Tetragonal Lu3Si2F from first principles

This crystal was derived from La3Si2F (P-4m2; itself a randomly generated crystal) by replacing La by Lu.

How was it computed?
We optimised the atoms and lattice with plane-wave PBEsol in VASP, keeping the symmetry. For comparison we relaxed it with the machine-learned potential PET-MAD-S 1.6.

Computing times, on virtual CPUs of a shared server
Method | k-points | One run
PBEsol (VASP) | 9×9×4 | 87 s on 1 CPU
r2SCAN (VASP) | 9×9×4 | 5.7 min on 1 CPU
HSEsol (VASP) | 5×5×2 | 6.7 min on 4 CPUs
PET-MAD-S 1.6 | n/a | under 1 s on 1 CPU
One run is the wall time to compute the 6-atom cell from scratch, at fixed geometry with those k-points, plus any analysis of its bands, orbitals and charges, which differs between methods.

A machine-learned potential finds that this structure, once disturbed, distorts and gains at least 210 meV per atom. The density of states is a broadened average over interpolated bands, and can be 20% or more from the value at the Fermi level itself. PBEsol (VASP): With the Lu_3 pseudopotential, Lu's bonds to O and F come out up to about 1% shorter than in all-electron runs with the same functional, and volumes up to 4% smaller.

Where are the atoms?
data_Lu3Si2F
_symmetry_space_group_name_H-M 'P-4m2'
_symmetry_Int_Tables_number 115
_cell_length_a 3.647
_cell_length_b 3.647
_cell_length_c 9.452
_cell_angle_alpha 90
_cell_angle_beta 90
_cell_angle_gamma 90
loop_
_atom_site_label
_atom_site_fract_x
_atom_site_fract_y
_atom_site_fract_z
F1 0 0 0
Si1 0 0.5 0.2806
Lu1 0.5 0 0.14
Lu2 0 0 0.5

What does the calculation predict?
Property | Method and value
Formation energy (eV/atom) | PBEsol gives −1.090, PET-MAD-S 1.6 gives −1.145
Volume per atom (Å³) | PBEsol gives 20.95, PET-MAD-S 1.6 gives 21.53
Density of states at E_F (states/eV per atom) | PBEsol gives 0.79

It has no band gap in PBEsol.

What is known of its stability?
At 0 K, PET-MAD-S 1.6 finds almost no stiffness against one strain.